Relaxed surfaces of GdHg10LiSe4S8 (P1)

Miller indices refer to the conventional cell with roughly a = 7.0 Å, b = 12.7 Å, c = 7.2 Å, alpha = 89.4°, beta = 107.3°, gamma = 89.2°. A slab's termination, or an adsorbate's site, needn't be the most stable one. Unless it was free, the lattice is the bulk crystal's, which may come from another functional.

A (010) slab (1 Gd, 10 Hg, 1 Li, 8 S and 4 Se atoms, net moment 7 μB), relaxed in r2SCAN+rVV10 with the first 8 atoms held:
24
Lattice="7.0447 0 0 -2.1519 6.8976 0 0 0 26.4445" pbc="T T F"
Hg 1.669 4.098 11.846
Se 2.536 6.426 11.863
Gd 1.942 0.756 12.05
S -0.154 2.502 12.13
Hg 5.675 3.647 14.131
Se 3.342 2.466 14.157
S -0.755 6.074 14.26
Hg 2.039 6.692 14.396
S 2.476 5.468 7.615
Se -0.565 2.938 7.725
Hg 5.738 0.601 8.048
Hg 1.612 2.684 8.821
Hg 0.583 5.972 8.888
S -1.404 6.171 10.104
Li 5.472 3.649 10.202
S 3.405 2.337 10.283
S -0.117 2.562 16.241
Hg 0.428 0.056 16.446
Hg 2.298 3.193 16.546
S 2.863 5.798 16.492
Hg 3.594 0.253 17.954
Hg 5.633 3.779 18.044
S 3.521 2.596 18.675
Se -0.891 6.166 18.795

A (010) slab (1 Gd, 10 Hg, 1 Li, 8 S and 4 Se atoms, net moment 7 μB), relaxed in r2SCAN+rVV10 with the first 8 atoms held:
24
Lattice="7.0447 0 0 -2.1519 6.8976 0 0 0 26.3327" pbc="T T F"
Hg 0.639 5.871 11.219
S -1.377 5.978 12.428
S 3.309 2.448 12.528
Li 5.493 3.466 12.528
Hg 1.669 4.098 14.023
Se 2.536 6.426 14.039
Gd 1.942 0.756 14.226
S -0.154 2.502 14.306
Se -1.795 5.754 7.327
Hg 2.179 0.454 7.67
S 3.601 2.301 7.861
Hg -0.92 3.963 8.76
S 2.327 5.429 9.651
Hg 5.952 0.315 10.108
Hg 3.136 2.548 10.179
Se 0.038 2.482 10.501
Se 2.977 2.558 16.328
Hg 5.364 3.41 16.27
S -0.678 5.819 16.293
Hg 2.428 6.47 16.535
Hg 0.518 0.646 17.573
Hg 1.33 4.106 18.54
S -0.447 2.523 18.611
S 2.674 6.023 18.834

A (10-1) slab (2 Gd, 20 Hg, 2 Li, 16 S and 8 Se atoms, net moment 14 μB), relaxed in r2SCAN+rVV10 with the first 18 atoms held:
48
Lattice="8.4567 0 0 0.25 12.6861 0 0 0 26.4621" pbc="T T F"
S 6.09 3.082 11.474
Se 6.496 7.64 11.45
Se 2.577 11.294 11.517
S 6.277 11.561 11.593
S 1.846 7.122 12.044
S 2.018 3.213 12.157
Hg 8.633 11.279 12.157
Hg 4.167 7.778 12.336
Hg 8.036 3.163 13.026
Hg 4.43 3.112 13.436
Hg 7.976 7.475 13.834
S 4.024 9.69 14.336
Gd 6.065 11.488 14.312
Se 4.196 5.507 14.448
Se 8.021 0.91 14.459
S 8.236 9.79 14.453
S 8.213 5.2 14.658
S 4.212 1.013 14.776
S 4.435 9.97 8.31
S 8.615 9.693 8.519
Se 3.621 1.19 8.554
Hg 4.134 7.686 8.587
Hg 8.491 2.872 8.681
Se 8.545 5.311 8.684
Gd 2.222 11.424 8.749
S 8.239 0.558 8.788
S 4.13 5.352 8.78
Hg 5.832 0.692 9.76
Li 6.429 9.866 9.764
Hg 6.332 5.285 10.25
Hg 1.054 8.432 10.253
Hg 2.234 4.971 10.371
Hg 2.432 1.19 10.909
Li 1.843 9.79 15.742
Hg 1.869 0.828 15.802
Hg 2.047 5.331 16.045
Hg 6.137 4.963 16.135
Hg 5.032 8.448 16.059
Hg 6.581 1.175 16.692
S 1.628 3.108 17.277
Se 2.139 7.65 17.335
Se 6.526 11.322 17.336
S 1.775 11.593 17.429
Hg 8.187 7.611 17.562
Hg 4.087 11.455 17.574
Hg 3.894 3.086 17.746
S 5.888 7.168 17.844
S 6.235 3.233 17.999

A (101) slab (3 Gd, 30 Hg, 3 Li, 24 S and 12 Se atoms, net moment 21 μB), relaxed in r2SCAN+rVV10 with the first 24 atoms held:
72
Lattice="11.4959 0 0 -0.0279 12.6885 0 0 0 26.7522" pbc="T T F"
Hg 5.048 7.45 11.916
Hg 5.869 3.142 12.04
Se 4.442 0.886 12.107
S 4.429 9.768 12.148
S 4.236 5.178 12.22
S 10.296 9.669 12.162
Hg 0.807 7.764 12.29
Se 10.199 5.49 12.42
S 9.884 0.996 12.533
Hg 6.731 11.27 12.454
Hg 11.224 3.102 12.674
Hg 8.62 8.482 13.31
S 6.9 7.147 14.201
Gd 10.368 11.507 14.167
S 1.733 3.109 14.281
Li 3.293 9.81 14.272
S 1.596 11.59 14.305
Hg 8.567 4.974 14.413
Hg 3.284 0.905 14.452
S 6.802 3.242 14.454
Hg 2.958 5.314 14.555
Se 1.755 7.675 14.597
Hg 8.02 1.176 14.701
Se 7.434 11.334 14.836
S 9.864 9.732 7.666
Se 4.192 5.023 7.822
S 9.6 5.147 7.786
Se 10.238 0.728 7.852
Hg 10.227 7.424 7.966
S 4.538 9.383 8.059
S 4.076 0.806 8.152
Hg 10.879 3.128 8.37
Hg 5.414 2.764 8.696
Hg 5.655 6.875 8.675
Hg 0.025 10.987 8.846
Hg 2.641 8.549 9.124
Gd 4.565 11.406 9.844
S 0.989 7.089 9.95
Li 8.734 9.716 9.85
Hg 2.334 1.161 9.988
Hg 2.793 5.002 10.047
Hg 9.134 0.772 10.147
S 7.439 3.015 10.118
S 7.271 11.577 10.121
S 1.069 3.201 10.33
Hg 8.698 5.234 10.258
Se 7.412 7.566 10.337
Se 1.682 11.35 10.641
Hg 0.171 3.324 16.227
S 4.737 9.439 16.171
Se 10.398 0.939 16.306
Hg 11.187 7.471 16.448
S 10.39 9.845 16.449
S 10.027 5.272 16.51
Hg 6.961 7.725 16.536
S 4.288 1.393 16.678
Se 4.518 5.59 16.715
Hg 1.14 11.105 16.729
Hg 5.848 3.397 17.042
Gd 5.206 11.724 17.387
Hg 3.069 8.436 17.497
Hg 8.504 0.955 18.03
Hg 2.426 5.048 18.104
Li 8.879 9.926 18.299
Hg 8.232 5.311 18.547
Hg 2.128 1.185 18.57
S 1.333 7.333 18.61
S 0.971 3.235 18.789
S 7.427 3.059 18.939
Se 7.618 7.733 18.924
Se 2.589 11.43 18.85
S 7.325 11.652 18.884
